Relaxed structures from a DFT study of Sn on Si's site at the I3 (T2) stacking fault on (0001) in Si (P63/mmc)

They can include metastable forms, forms that only their symmetry keeps from distorting, and reference structures, such as a clean host or a free molecule. Many lattices were held, and may come from another functional. Learned potentials proposed many of the starting structures, and made any amorphous part.

A periodic cell with the fault and a point defect at one site (239 Si and 1 Sn atoms), relaxed in r2SCAN:
240
Lattice="11.487 -6.632 0 0 13.264 0 0 0 31.6319" pbc="T T T"
Si 5.744 -3.315 0.023
Si 9.574 -3.316 0.023
Si 0.001 0.001 0.023
Si 3.83 0.001 0.023
Si 7.658 0 0.023
Si 1.915 3.316 0.023
Si 5.744 3.316 0.023
Si 9.573 3.317 0.023
Si 0.001 6.632 0.023
Si 3.829 6.632 0.023
Si 7.659 6.632 0.023
Si 1.915 9.949 0.023
Si 5.744 -3.315 2.391
Si 9.574 -3.316 2.39
Si 0.001 0.001 2.391
Si 3.829 0.001 2.391
Si 7.658 0.001 2.39
Si 1.915 3.316 2.391
Si 5.743 3.316 2.39
Si 9.573 3.317 2.39
Si 0.001 6.633 2.391
Si 3.829 6.632 2.39
Si 7.659 6.633 2.39
Si 1.915 9.95 2.39
Si 7.66 -4.42 3.186
Si 1.915 -1.104 3.19
Si 5.744 -1.104 3.19
Si 9.573 -1.105 3.187
Si 0.001 2.212 3.19
Si 3.83 2.211 3.19
Si 7.659 2.212 3.187
Si 1.916 5.527 3.189
Si 5.745 5.527 3.186
Si 9.574 5.528 3.189
Si 0.001 8.844 3.187
Si 3.829 8.844 3.186
Si 7.66 -4.42 5.553
Si 1.915 -1.104 5.558
Si 5.744 -1.104 5.558
Si 9.574 -1.105 5.553
Si 0.001 2.212 5.558
Si 3.829 2.211 5.558
Si 7.658 2.212 5.553
Si 1.915 5.527 5.557
Si 5.744 5.526 5.553
Si 9.574 5.528 5.557
Si 0.002 8.845 5.553
Si 3.829 8.844 5.553
Si 3.831 6.634 6.35
Si 7.657 6.633 6.35
Si 5.745 -3.318 6.35
Si 9.573 -3.315 6.355
Si 0.001 0.001 6.357
Si 3.829 0.001 6.358
Si 7.66 0.002 6.35
Si 1.915 3.317 6.357
Si 5.744 3.317 6.355
Si 9.573 3.315 6.35
Si -0.001 6.634 6.35
Si 1.915 9.949 6.355
Si 11.486 -6.632 8.726
Si 9.574 -3.316 8.723
Si 3.831 -0.001 8.726
Si 7.663 0.001 8.716
Si 11.484 0.005 8.716
Si 1.915 3.319 8.726
Si 5.743 3.316 8.723
Si 9.57 3.312 8.716
Si 3.832 6.637 8.716
Si 7.653 6.633 8.716
Si 1.915 9.949 8.723
Si 5.746 9.943 8.716
Si 7.66 -4.423 9.52
Si 1.915 -1.105 9.525
Si 5.754 -1.111 9.505
Si 9.575 -1.105 9.521
Si 0 2.212 9.525
Si 3.83 2.211 9.525
Si 7.657 2.209 9.521
Si 1.915 5.538 9.505
Si 5.742 5.527 9.52
Si 9.564 5.522 9.504
Si -0.001 8.846 9.52
Si 3.831 8.845 9.52
Si 11.485 -4.42 11.897
Si 5.761 -1.115 11.867
Si 9.575 -1.104 11.891
Si 3.832 2.212 11.897
Si 7.658 2.208 11.891
Si 11.485 2.212 11.891
Si 1.915 5.546 11.867
Si 5.741 5.528 11.891
Si 9.556 5.517 11.867
Si 3.832 8.844 11.891
Si 7.659 8.839 11.891
Si 1.915 12.155 11.897
Si 5.747 -3.318 12.686
Si 9.57 -3.314 12.688
Si 3.853 -0.014 12.656
Si 7.661 -0.002 12.687
Si 1.915 3.343 12.656
Si 5.746 3.317 12.688
Si 9.569 3.314 12.686
Si 0.001 6.636 12.686
Si 3.829 6.636 12.686
Si 7.655 6.63 12.686
Si 11.463 6.618 12.656
Si 1.915 9.945 12.688
Si 9.578 -3.319 15.04
Si 3.97 -0.082 14.986
Si 7.686 -0.008 15.04
Si 11.481 0.027 15.04
Si 5.739 3.313 15.04
Si 9.552 3.296 15.04
Si 1.915 3.478 14.987
Si 7.631 6.623 15.039
Si 11.347 6.55 14.986
Si 3.836 6.659 15.039
Si 5.765 9.929 15.04
Si 1.915 9.953 15.04
Si 7.665 -2.214 15.837
Si 11.469 -2.17 15.836
Sn 1.914 1.105 15.849
Si 5.787 1.099 15.836
Si 9.573 1.105 15.84
Si 7.651 4.417 15.837
Si 11.46 4.385 15.836
Si 3.846 4.462 15.836
Si 1.915 7.744 15.837
Si 5.744 7.737 15.839
Si 9.528 7.732 15.836
Si 3.856 11.017 15.836
Si 3.831 -2.211 18.211
Si 7.659 -2.211 18.21
Si 5.744 1.103 18.211
Si 9.573 1.104 18.213
Si 0.002 4.422 18.211
Si 3.828 4.422 18.211
Si 7.658 4.42 18.21
Si 11.485 4.421 18.211
Si 1.915 7.737 18.21
Si 5.744 7.737 18.212
Si 9.573 7.735 18.211
Si 1.914 1.105 18.391
Si 5.745 -3.316 19.008
Si 9.573 -3.317 19.005
Si 3.85 -0.013 19.045
Si 7.658 -0.001 19.008
Si 1.915 3.34 19.046
Si 5.743 3.315 19.005
Si 9.572 3.315 19.008
Si 0.001 6.632 19.008
Si 3.829 6.632 19.008
Si 7.659 6.631 19.008
Si 11.466 6.619 19.046
Si 1.915 9.948 19.004
Si 5.746 -3.316 21.36
Si 9.573 -3.317 21.358
Si 3.845 -0.01 21.386
Si 7.659 -0.002 21.361
Si 1.915 3.335 21.387
Si 5.743 3.315 21.358
Si 9.57 3.315 21.36
Si 0.001 6.633 21.36
Si 3.828 6.633 21.36
Si 7.657 6.63 21.36
Si 11.47 6.622 21.386
Si 1.914 9.948 21.358
Si 7.659 -4.423 22.153
Si 5.756 -1.113 22.173
Si 9.575 -1.106 22.153
Si -0.001 2.211 22.157
Si 3.831 2.211 22.157
Si 7.657 2.209 22.153
Si 1.915 5.54 22.173
Si 5.742 5.526 22.153
Si 9.561 5.519 22.172
Si -0.001 8.843 22.153
Si 3.83 8.844 22.153
Si 1.915 12.156 22.157
Si 7.659 -4.422 24.524
Si 5.75 -1.109 24.537
Si 9.574 -1.105 24.524
Si -0.001 2.211 24.527
Si 3.831 2.211 24.527
Si 7.658 2.21 24.524
Si 1.915 5.533 24.537
Si 5.744 5.527 24.524
Si 9.568 5.523 24.536
Si 0 8.843 24.524
Si 3.83 8.843 24.524
Si 1.915 12.157 24.527
Si 9.572 -3.316 25.324
Si -0.001 -0.001 25.323
Si 3.83 -0.001 25.323
Si 7.662 0.001 25.327
Si 11.485 0.002 25.327
Si 1.915 3.317 25.323
Si 5.745 3.316 25.324
Si 9.572 3.312 25.327
Si 3.832 6.634 25.327
Si 7.655 6.633 25.326
Si 1.915 9.946 25.324
Si 5.745 9.945 25.327
Si 5.744 -3.317 27.693
Si 9.572 -3.315 27.692
Si 0.001 0 27.69
Si 3.829 0 27.691
Si 7.66 0.001 27.694
Si 1.915 3.316 27.691
Si 5.745 3.317 27.692
Si 9.573 3.315 27.693
Si -0.001 6.633 27.694
Si 3.831 6.633 27.693
Si 7.658 6.633 27.693
Si 1.915 9.947 27.692
Si 7.659 -4.421 28.491
Si 1.915 -1.105 28.489
Si 5.744 -1.105 28.489
Si 9.573 -1.105 28.491
Si 0.001 2.211 28.489
Si 3.83 2.211 28.489
Si 7.659 2.211 28.491
Si 1.915 5.527 28.488
Si 5.745 5.527 28.491
Si 9.573 5.527 28.488
Si 0.001 8.843 28.491
Si 3.83 8.843 28.491
Si 7.659 -4.42 30.858
Si 1.916 -1.104 30.856
Si 5.744 -1.105 30.857
Si 9.573 -1.105 30.858
Si 0.001 2.211 30.856
Si 3.83 2.211 30.857
Si 7.659 2.212 30.858
Si 1.915 5.527 30.856
Si 5.745 5.527 30.858
Si 9.574 5.528 30.856
Si 0.001 8.843 30.858
Si 3.83 8.843 30.858

A periodic cell with the fault and a point defect at one site (239 Si and 1 Sn atoms), relaxed in r2SCAN:
240
Lattice="11.487 -6.632 0 0 13.264 0 0 0 31.6319" pbc="T T T"
Si 5.744 -3.316 0.02
Si 9.573 -3.316 0.022
Si 0 0 0.022
Si 3.829 0 0.022
Si 7.658 0 0.021
Si 1.914 3.316 0.022
Si 5.744 3.316 0.02
Si 9.573 3.316 0.022
Si 0 6.632 0.02
Si 3.829 6.632 0.021
Si 7.659 6.632 0.022
Si 1.915 9.948 0.022
Si 5.743 -3.316 2.387
Si 9.573 -3.316 2.389
Si 0 0 2.39
Si 3.829 0 2.389
Si 7.658 0 2.387
Si 1.914 3.316 2.389
Si 5.744 3.316 2.387
Si 9.572 3.316 2.389
Si 0 6.632 2.387
Si 3.829 6.632 2.388
Si 7.658 6.632 2.389
Si 1.915 9.948 2.389
Si 7.657 -4.421 3.184
Si 1.915 -1.105 3.188
Si 5.745 -1.106 3.186
Si 9.573 -1.104 3.186
Si 0 2.211 3.188
Si 3.83 2.211 3.184
Si 7.657 2.21 3.186
Si 1.915 5.528 3.186
Si 5.743 5.526 3.186
Si 9.573 5.527 3.188
Si 0 8.842 3.184
Si 3.83 8.842 3.186
Si 7.656 -4.42 5.551
Si 1.915 -1.105 5.556
Si 5.746 -1.106 5.553
Si 9.573 -1.103 5.553
Si 0 2.211 5.556
Si 3.832 2.212 5.551
Si 7.657 2.209 5.553
Si 1.915 5.529 5.553
Si 5.742 5.526 5.553
Si 9.572 5.526 5.556
Si 0 8.84 5.551
Si 3.831 8.841 5.553
Si 9.569 -3.314 6.347
Si 3.833 0.002 6.347
Si 1.918 3.318 6.347
Si 9.573 3.312 6.347
Si 7.655 6.634 6.347
Si 1.915 9.944 6.347
Si 5.743 -3.315 6.355
Si 0 0 6.355
Si 7.658 0 6.355
Si 5.745 3.316 6.355
Si 0 6.631 6.355
Si 3.829 6.632 6.355
Si 5.744 -3.316 8.723
Si 9.566 -3.31 8.712
Si 0 0 8.724
Si 3.837 0.003 8.712
Si 7.658 0 8.724
Si 1.921 3.322 8.712
Si 5.743 3.316 8.723
Si 9.571 3.308 8.712
Si 0 6.632 8.723
Si 3.829 6.632 8.724
Si 7.65 6.635 8.712
Si 1.916 9.94 8.712
Si 7.659 -4.422 9.521
Si 1.929 -1.113 9.495
Si 5.745 -1.105 9.522
Si 9.573 -1.104 9.522
Si 0 2.227 9.495
Si 3.829 2.211 9.521
Si 7.658 2.21 9.522
Si 1.915 5.528 9.522
Si 5.743 5.527 9.522
Si 9.559 5.519 9.495
Si 0 8.844 9.521
Si 3.83 8.842 9.522
Si 7.654 -4.419 11.893
Si 1.936 -1.118 11.856
Si 5.742 -1.103 11.894
Si 9.572 -1.107 11.894
Si 0 2.236 11.856
Si 3.833 2.213 11.893
Si 7.661 2.211 11.894
Si 1.916 5.525 11.894
Si 5.745 5.529 11.894
Si 9.551 5.515 11.856
Si 0 8.838 11.893
Si 3.827 8.843 11.894
Si 0 0 12.517
Si 5.74 -3.314 12.692
Si 9.569 -3.318 12.69
Si 3.829 0.004 12.69
Si 7.658 0 12.688
Si 1.918 3.314 12.69
Si 5.747 3.318 12.692
Si 9.576 3.314 12.69
Si 0 6.628 12.692
Si 3.829 6.632 12.688
Si 7.658 6.636 12.69
Si 1.911 9.946 12.69
Si 5.739 -3.313 15.045
Si 9.549 -3.281 15.045
Sn 0 0 15.041
Si 3.872 0.004 15.045
Si 7.658 0 15.039
Si 5.75 3.32 15.045
Si 9.555 3.278 15.045
Si 1.939 3.351 15.045
Si 0 6.626 15.045
Si 3.83 6.632 15.039
Si 7.616 6.636 15.045
Si 1.934 9.91 15.045
Si 3.825 -2.208 15.845
Si 7.64 -2.19 15.84
Si 5.771 1.112 15.84
Si 9.564 1.079 15.84
Si 0.001 4.417 15.845
Si 3.848 4.442 15.84
Si 7.663 4.424 15.845
Si 1.923 7.711 15.84
Si 5.717 7.743 15.84
Si 9.43 -5.444 15.901
Si 2.057 1.188 15.901
Si 0 10.889 15.901
Si 3.827 -2.209 18.218
Si 7.655 -2.207 18.214
Si 5.749 1.107 18.214
Si 9.571 1.101 18.214
Si 0 4.419 18.218
Si 3.833 4.425 18.214
Si 7.661 4.423 18.218
Si 1.916 7.733 18.214
Si 5.739 7.739 18.214
Si 9.55 -5.514 18.251
Si 1.938 1.119 18.251
Si 0 11.027 18.25
Si 5.743 -3.315 19.009
Si 9.569 -3.304 19.025
Si 0.001 0 18.99
Si 3.842 -0.002 19.025
Si 7.658 0 19.013
Si 1.919 3.328 19.025
Si 5.746 3.317 19.009
Si 9.565 3.306 19.025
Si 0 6.63 19.009
Si 3.829 6.632 19.013
Si 7.646 6.63 19.025
Si 1.923 9.939 19.025
Si 0 0 21.347
Si 5.744 -3.316 21.361
Si 9.571 -3.309 21.371
Si 3.836 -0.003 21.371
Si 7.658 0 21.364
Si 1.916 3.323 21.371
Si 5.743 3.316 21.361
Si 9.567 3.311 21.371
Si 0 6.633 21.361
Si 3.829 6.632 21.365
Si 7.651 6.629 21.371
Si 1.92 9.943 21.371
Si 7.658 -4.421 22.157
Si 1.914 -1.105 22.151
Si 5.748 -1.108 22.162
Si 9.573 -1.1 22.162
Si 0 2.21 22.151
Si 3.83 2.211 22.157
Si 7.653 2.209 22.162
Si 1.914 5.532 22.162
Si 5.739 5.524 22.162
Si 9.573 5.527 22.151
Si 0 8.842 22.157
Si 3.834 8.841 22.162
Si 7.658 -4.421 24.526
Si 1.914 -1.105 24.522
Si 5.746 -1.107 24.53
Si 9.573 -1.103 24.53
Si 0 2.21 24.522
Si 3.83 2.211 24.526
Si 7.656 2.21 24.53
Si 1.914 5.529 24.53
Si 5.742 5.525 24.53
Si 9.574 5.527 24.522
Si 0 8.842 24.526
Si 3.831 8.842 24.53
Si 5.745 -3.317 25.327
Si 9.573 -3.316 25.322
Si 0 0 25.322
Si 3.829 -0.001 25.322
Si 7.658 0 25.327
Si 1.914 3.316 25.322
Si 5.743 3.315 25.327
Si 9.572 3.317 25.322
Si 0 6.633 25.327
Si 3.829 6.632 25.328
Si 7.659 6.631 25.322
Si 1.915 9.949 25.322
Si 5.744 -3.317 27.693
Si 9.573 -3.316 27.689
Si 0 0 27.689
Si 3.829 0 27.689
Si 7.658 0 27.693
Si 1.914 3.316 27.689
Si 5.743 3.315 27.693
Si 9.573 3.317 27.69
Si 0 6.633 27.693
Si 3.829 6.632 27.693
Si 7.659 6.632 27.69
Si 1.915 9.948 27.69
Si 7.66 -4.422 28.489
Si 1.915 -1.105 28.488
Si 5.743 -1.105 28.489
Si 9.573 -1.106 28.489
Si 0 2.21 28.488
Si 3.828 2.21 28.488
Si 7.659 2.211 28.489
Si 1.915 5.526 28.489
Si 5.745 5.527 28.489
Si 9.573 5.527 28.488
Si 0 8.844 28.489
Si 3.829 8.843 28.489
Si 7.659 -4.422 30.856
Si 1.915 -1.105 30.856
Si 5.743 -1.105 30.856
Si 9.573 -1.106 30.856
Si 0 2.21 30.856
Si 3.829 2.21 30.856
Si 7.659 2.211 30.856
Si 1.915 5.526 30.856
Si 5.744 5.527 30.856
Si 9.573 5.527 30.856
Si 0 8.843 30.856
Si 3.829 8.843 30.856

A periodic cell with the fault and a point defect at one site (239 Si and 1 Sn atoms), relaxed in r2SCAN:
240
Lattice="11.487 -6.632 0 0 13.264 0 0 0 31.6319" pbc="T T T"
Si 5.743 -3.316 0.018
Si 9.573 -3.316 0.021
Si 0 0 0.022
Si 3.828 -0.001 0.022
Si 7.658 0 0.019
Si 1.914 3.316 0.022
Si 5.743 3.316 0.018
Si 9.572 3.317 0.021
Si 0 6.632 0.018
Si 3.829 6.632 0.019
Si 7.658 6.631 0.021
Si 1.914 9.948 0.021
Si 5.743 -3.316 2.384
Si 9.573 -3.316 2.389
Si 0 0 2.389
Si 3.828 -0.001 2.389
Si 7.658 0 2.385
Si 1.914 3.316 2.389
Si 5.744 3.316 2.384
Si 9.572 3.317 2.389
Si 0 6.631 2.384
Si 3.829 6.632 2.386
Si 7.658 6.631 2.389
Si 1.915 9.949 2.389
Si 7.657 -4.421 3.182
Si 1.914 -1.105 3.19
Si 5.745 -1.106 3.184
Si 9.573 -1.104 3.184
Si 0 2.209 3.19
Si 3.831 2.211 3.183
Si 7.657 2.21 3.184
Si 1.914 5.528 3.184
Si 5.742 5.526 3.184
Si 9.573 5.527 3.19
Si 0 8.841 3.182
Si 3.83 8.842 3.184
Si 7.655 -4.419 5.548
Si 3.832 2.213 5.549
Si 0 8.839 5.549
Si 1.914 -1.105 5.559
Si 5.746 -1.107 5.551
Si 9.573 -1.102 5.55
Si 0 2.21 5.559
Si 7.655 2.209 5.55
Si 1.915 5.53 5.55
Si 5.741 5.525 5.55
Si 9.573 5.527 5.559
Si 3.832 8.841 5.55
Si 9.567 -3.312 6.344
Si 3.835 0.002 6.344
Si 1.919 3.32 6.344
Si 9.571 3.31 6.344
Si 7.652 6.634 6.344
Si 1.915 9.942 6.344
Si 5.742 -3.316 6.354
Si 0 0 6.367
Si 7.658 0 6.352
Si 5.744 3.316 6.354
Si 0 6.631 6.354
Si 3.829 6.632 6.352
Si 5.745 -3.317 8.724
Si 9.564 -3.306 8.708
Si 0 0 8.742
Si 3.841 0.002 8.708
Si 7.658 0 8.72
Si 1.923 3.325 8.708
Si 5.742 3.315 8.724
Si 9.568 3.304 8.708
Si 0 6.633 8.724
Si 3.829 6.632 8.72
Si 7.645 6.634 8.708
Si 1.918 9.936 8.708
Si 7.66 -4.423 9.519
Si 1.937 -1.118 9.488
Si 5.748 -1.106 9.524
Si 9.571 -1.101 9.524
Si 0 2.237 9.488
Si 3.827 2.209 9.519
Si 7.655 2.207 9.524
Si 1.916 5.531 9.524
Si 5.739 5.525 9.524
Si 9.55 5.514 9.488
Si 0 8.845 9.519
Si 3.832 8.839 9.524
Si 2.056 -1.187 11.836
Si 0 2.374 11.835
Si 9.43 5.445 11.835
Si 7.662 -4.424 11.891
Si 5.77 -1.111 11.896
Si 9.564 -1.079 11.896
Si 3.825 2.208 11.891
Si 7.639 2.19 11.896
Si 5.716 5.52 11.896
Si 1.923 5.553 11.896
Si 0 8.847 11.891
Si 3.847 8.823 11.896
Si 5.749 -3.319 12.692
Si 9.554 -3.278 12.691
Sn 0 0 12.697
Si 3.871 -0.003 12.691
Si 7.658 0 12.697
Si 5.737 3.312 12.692
Si 9.548 3.281 12.691
Si 1.933 3.354 12.691
Si 0 6.638 12.692
Si 3.829 6.632 12.697
Si 7.615 6.628 12.691
Si 1.938 9.913 12.691
Si 5.747 -3.318 15.045
Si 9.576 -3.314 15.046
Si 3.829 -0.004 15.047
Si 7.658 0 15.048
Si 1.911 3.318 15.046
Si 5.74 3.314 15.045
Si 9.569 3.319 15.046
Si 0 6.637 15.045
Si 3.829 6.632 15.048
Si 7.659 6.628 15.046
Si 1.918 9.95 15.047
Si 0 0 15.221
Si 3.833 -2.213 15.843
Si 7.66 -2.211 15.842
Si 5.742 1.103 15.842
Si 9.571 1.108 15.842
Si 0 4.426 15.843
Si 3.827 4.421 15.842
Si 7.654 4.419 15.843
Si 1.916 7.739 15.842
Si 5.745 7.735 15.842
Si 9.55 -5.514 15.881
Si 1.936 1.118 15.881
Si 0 11.028 15.881
Si 9.558 -5.519 18.244
Si 3.828 -2.21 18.217
Si 7.657 -2.21 18.215
Si 1.929 1.113 18.244
Si 5.744 1.105 18.216
Si 9.572 1.104 18.215
Si 0 4.421 18.217
Si 3.83 4.422 18.215
Si 7.658 4.421 18.217
Si 1.915 7.736 18.216
Si 5.742 7.737 18.215
Si 0 11.037 18.244
Si 5.743 -3.316 19.009
Si 9.571 -3.308 19.021
Si 0 0 19.009
Si 3.837 -0.003 19.021
Si 7.658 0 19.009
Si 1.916 3.324 19.021
Si 5.744 3.316 19.009
Si 9.566 3.31 19.021
Si 0 6.632 19.009
Si 3.829 6.632 19.009
Si 7.65 6.629 19.021
Si 1.921 9.942 19.021
Si 5.744 -3.317 21.361
Si 9.572 -3.312 21.368
Si 0 0 21.36
Si 3.833 -0.003 21.368
Si 7.658 0 21.361
Si 1.914 3.32 21.368
Si 5.743 3.315 21.361
Si 9.568 3.313 21.368
Si 0 6.632 21.361
Si 3.829 6.632 21.361
Si 7.653 6.629 21.368
Si 1.918 9.945 21.368
Si 7.658 -4.422 22.155
Si 1.915 -1.106 22.155
Si 5.746 -1.108 22.159
Si 9.573 -1.102 22.159
Si 0 2.211 22.155
Si 3.829 2.211 22.155
Si 7.654 2.209 22.159
Si 1.914 5.53 22.159
Si 5.74 5.524 22.159
Si 9.572 5.526 22.155
Si 0 8.842 22.155
Si 3.832 8.841 22.159
Si 7.658 -4.421 24.525
Si 1.914 -1.105 24.525
Si 5.745 -1.107 24.527
Si 9.573 -1.104 24.527
Si 0 2.21 24.524
Si 3.829 2.211 24.525
Si 7.656 2.21 24.527
Si 1.914 5.528 24.527
Si 5.742 5.525 24.527
Si 9.573 5.527 24.524
Si 0 8.842 24.525
Si 3.831 8.842 24.527
Si 5.744 -3.317 25.324
Si 9.572 -3.316 25.322
Si 0 0 25.322
Si 3.829 -0.001 25.322
Si 7.658 0 25.325
Si 1.914 3.316 25.322
Si 5.742 3.315 25.324
Si 9.572 3.316 25.322
Si 0 6.633 25.324
Si 3.829 6.632 25.325
Si 7.658 6.632 25.322
Si 1.915 9.948 25.322
Si 5.744 -3.317 27.691
Si 9.572 -3.316 27.689
Si 0 0 27.689
Si 3.829 0 27.689
Si 7.658 0 27.691
Si 1.914 3.316 27.689
Si 5.743 3.315 27.691
Si 9.572 3.316 27.689
Si 0 6.632 27.691
Si 3.829 6.632 27.691
Si 7.658 6.632 27.689
Si 1.914 9.948 27.689
Si 7.659 -4.422 28.488
Si 1.914 -1.105 28.487
Si 5.743 -1.105 28.487
Si 9.573 -1.106 28.487
Si 0 2.21 28.487
Si 3.828 2.21 28.488
Si 7.658 2.211 28.487
Si 1.914 5.526 28.487
Si 5.744 5.527 28.487
Si 9.573 5.527 28.487
Si 0 8.843 28.488
Si 3.829 8.843 28.487
Si 7.659 -4.422 30.855
Si 1.914 -1.105 30.855
Si 5.743 -1.105 30.854
Si 9.572 -1.106 30.854
Si 0 2.21 30.855
Si 3.828 2.21 30.855
Si 7.658 2.211 30.854
Si 1.914 5.526 30.854
Si 5.744 5.527 30.854
Si 9.573 5.527 30.855
Si 0 8.843 30.855
Si 3.828 8.843 30.854

A periodic cell with the fault and a point defect at one site (239 Si and 1 Sn atoms), relaxed in r2SCAN:
240
Lattice="11.487 -6.632 0 0 13.264 0 0 0 31.6319" pbc="T T T"
Si 9.571 -3.316 0.018
Si -0.001 -0.001 0.017
Si 3.829 0 0.021
Si 7.659 -0.001 0.017
Si 1.914 3.316 0.021
Si 5.744 3.316 0.021
Si 9.573 3.316 0.018
Si -0.001 6.632 0.018
Si 3.829 6.632 0.017
Si 7.659 6.632 0.018
Si 1.914 9.947 0.018
Si 5.743 9.946 0.018
Si 9.57 -3.315 2.385
Si 3.829 -0.001 2.389
Si 7.66 -0.002 2.383
Si 11.485 0.001 2.385
Si 1.914 3.316 2.389
Si 5.744 3.316 2.389
Si 9.574 3.317 2.385
Si 3.829 6.635 2.383
Si 7.659 6.633 2.385
Si 11.484 6.631 2.383
Si 1.914 9.946 2.385
Si 5.743 9.946 2.385
Si 7.658 -4.421 3.187
Si 11.483 -4.423 3.18
Si 5.747 -1.107 3.18
Si 9.573 -1.105 3.187
Si 3.829 2.211 3.188
Si 7.661 2.209 3.18
Si 1.914 5.531 3.18
Si 5.743 5.531 3.18
Si 9.572 5.526 3.187
Si 0 8.843 3.186
Si 3.829 8.843 3.187
Si 1.911 12.156 3.18
Si 11.479 -4.424 5.545
Si 5.75 -1.111 5.545
Si 7.666 2.209 5.545
Si 1.912 5.535 5.545
Si 5.746 5.535 5.545
Si 1.908 12.152 5.545
Si 7.658 -4.421 5.556
Si 9.571 -1.104 5.556
Si 3.829 2.211 5.557
Si 9.574 5.528 5.556
Si 0 8.843 5.555
Si 3.829 8.841 5.556
Si 3.829 -0.016 6.328
Si 1.9 3.324 6.328
Si 5.757 3.324 6.328
Si 9.57 -3.315 6.355
Si 0.002 0.001 6.355
Si 7.656 0.001 6.356
Si 11.485 0.001 6.355
Si 9.574 3.317 6.355
Si 3.829 6.63 6.355
Si 7.66 6.633 6.355
Si 1.914 9.945 6.355
Si 5.743 9.946 6.355
Si 5.744 -3.316 8.725
Si 9.572 -3.316 8.725
Si 0 0 8.726
Si 3.828 -0.024 8.687
Si 7.658 0 8.727
Si 1.894 3.327 8.688
Si 5.763 3.327 8.687
Si 9.573 3.316 8.725
Si 0 6.632 8.725
Si 3.829 6.631 8.726
Si 7.658 6.633 8.725
Si 1.914 9.947 8.725
Si 3.829 2.21 9.355
Si 7.658 -4.421 9.526
Si 1.916 -1.107 9.525
Si 5.742 -1.106 9.525
Si 9.572 -1.105 9.526
Si 0 2.212 9.525
Si 7.658 2.213 9.525
Si 1.913 5.526 9.525
Si 5.745 5.526 9.525
Si 9.573 5.527 9.526
Si 0 8.843 9.526
Si 3.829 8.842 9.526
Si 7.658 -4.422 11.897
Si 11.443 -4.417 11.899
Si 5.761 -1.146 11.899
Si 9.566 -1.102 11.898
Sn 3.83 2.21 11.893
Si 7.702 2.216 11.899
Si 9.58 5.53 11.898
Si 1.888 5.561 11.899
Si 5.771 5.562 11.899
Si 0 8.842 11.897
Si 3.829 8.834 11.898
Si 1.897 12.117 11.899
Si 9.546 -3.308 12.696
Si 3.829 -0.164 12.75
Si 0.005 0.002 12.695
Si 7.653 0.002 12.695
Si 11.466 0.019 12.696
Si 9.599 3.324 12.696
Si 3.829 6.625 12.695
Si 7.679 6.651 12.696
Si 1.908 9.919 12.696
Si 5.749 9.92 12.696
Si 1.773 3.397 12.75
Si 5.885 3.398 12.75
Si 9.57 -3.314 15.049
Si 7.661 -0.002 15.047
Si 11.484 0.001 15.049
Si 9.576 3.318 15.049
Si 3.83 6.634 15.047
Si 7.663 6.632 15.049
Si 11.485 6.63 15.047
Si 1.916 9.944 15.049
Si 5.744 9.944 15.049
Si 3.83 -0.029 15.08
Si 1.89 3.33 15.08
Si 5.769 3.329 15.08
Si 9.573 -5.524 15.843
Si 7.656 -2.212 15.843
Si 1.912 1.103 15.838
Si 5.746 1.103 15.838
Si 9.573 1.108 15.843
Si 3.829 4.423 15.837
Si 1.913 7.735 15.843
Si 5.747 7.735 15.843
Si 0.004 11.051 15.843
Si 11.47 -2.201 15.87
Si 7.676 4.431 15.87
Si 3.83 11.032 15.87
Si 9.575 -5.525 18.216
Si 7.656 -2.211 18.216
Si 11.478 -2.206 18.234
Si 1.915 1.104 18.211
Si 5.744 1.104 18.212
Si 9.572 1.107 18.216
Si 3.83 4.421 18.211
Si 7.669 4.426 18.234
Si 1.914 7.734 18.216
Si 5.746 7.734 18.216
Si 3.83 11.041 18.234
Si 0.004 11.052 18.216
Si 9.567 -3.317 19.016
Si 0.002 -0.001 19.008
Si 3.83 -0.003 19.006
Si 7.658 0 19.009
Si 11.485 0.005 19.016
Si 1.914 3.316 19.006
Si 5.746 3.316 19.006
Si 9.579 3.315 19.016
Si 3.83 6.63 19.008
Si 7.662 6.637 19.016
Si 1.912 9.942 19.016
Si 5.748 9.943 19.016
Si 5.746 -3.319 21.364
Si 9.571 -3.318 21.364
Si 0.001 -0.001 21.359
Si 3.83 -0.001 21.357
Si 7.658 -0.001 21.359
Si 1.916 3.315 21.357
Si 5.744 3.315 21.357
Si 9.576 3.314 21.364
Si 0 6.634 21.364
Si 3.83 6.63 21.359
Si 7.659 6.634 21.364
Si 1.913 9.945 21.364
Si 7.659 -4.422 22.161
Si 1.916 -1.106 22.152
Si 5.744 -1.106 22.152
Si 9.573 -1.106 22.154
Si 0.001 2.21 22.152
Si 3.83 2.21 22.152
Si 7.659 2.21 22.152
Si 1.915 5.525 22.152
Si 5.745 5.525 22.152
Si 9.574 5.526 22.154
Si 0.001 8.842 22.161
Si 3.83 8.841 22.154
Si 7.659 -4.422 24.528
Si 1.916 -1.106 24.522
Si 5.744 -1.106 24.522
Si 9.573 -1.106 24.523
Si 0.001 2.21 24.521
Si 3.83 2.21 24.521
Si 7.658 2.21 24.522
Si 1.916 5.525 24.521
Si 5.744 5.526 24.522
Si 9.574 5.526 24.523
Si 0.001 8.842 24.527
Si 3.83 8.841 24.523
Si 5.743 -3.316 25.32
Si 9.574 -3.317 25.321
Si 0.001 0 25.32
Si 3.83 0 25.32
Si 7.658 -0.001 25.32
Si 1.916 3.315 25.32
Si 5.744 3.315 25.32
Si 9.572 3.315 25.321
Si 0.001 6.63 25.32
Si 3.83 6.63 25.32
Si 7.659 6.63 25.321
Si 1.916 9.948 25.321
Si 5.743 -3.316 27.687
Si 9.573 -3.317 27.687
Si 0.001 0 27.687
Si 3.829 0 27.687
Si 7.658 0 27.687
Si 1.915 3.315 27.687
Si 5.743 3.315 27.687
Si 9.572 3.315 27.687
Si 0.001 6.631 27.687
Si 3.829 6.631 27.687
Si 7.658 6.631 27.687
Si 1.915 9.948 27.687
Si 7.659 -4.422 28.484
Si 1.915 -1.106 28.486
Si 5.744 -1.106 28.486
Si 9.573 -1.106 28.484
Si 0.001 2.21 28.486
Si 3.83 2.21 28.487
Si 7.658 2.21 28.486
Si 1.915 5.526 28.486
Si 5.744 5.526 28.486
Si 9.573 5.526 28.484
Si 0.001 8.842 28.484
Si 3.83 8.842 28.484
Si 7.658 -4.422 30.851
Si 1.915 -1.106 30.853
Si 5.743 -1.106 30.853
Si 9.573 -1.106 30.851
Si 0 2.211 30.853
Si 3.829 2.211 30.855
Si 7.658 2.211 30.853
Si 1.914 5.526 30.853
Si 5.744 5.526 30.853
Si 9.573 5.526 30.851
Si 0 8.842 30.851
Si 3.829 8.843 30.851
